Relaxed surfaces of ScTe (P63/mmc)

Miller indices refer to the conventional cell with roughly a = 4.1 Å, c = 6.8 Å. A slab's termination, or an adsorbate's site, needn't be the most stable one. Unless it was free, the lattice is the bulk crystal's, which may come from another functional.

A (10-10) slab (8 Sc and 8 Te atoms), relaxed in PBEsol:
16
Lattice="4.039 0 0 0 6.9479 0 0 0 27.7256" pbc="T T F"
Te 0 5.211 7.388
Sc 2.02 3.614 8.736
Sc 2.02 6.808 8.736
Te 0 1.737 9.696
Te 2.02 5.211 11.049
Sc 0 0.05 12.084
Sc 0 3.424 12.084
Te 2.02 1.737 13.304
Te 0 5.211 14.421
Sc 2.02 3.524 15.641
Sc 2.02 6.898 15.641
Te 0 1.737 16.676
Te 2.02 5.211 18.029
Sc 0 0.14 18.989
Sc 0 3.334 18.989
Te 2.02 1.737 20.338
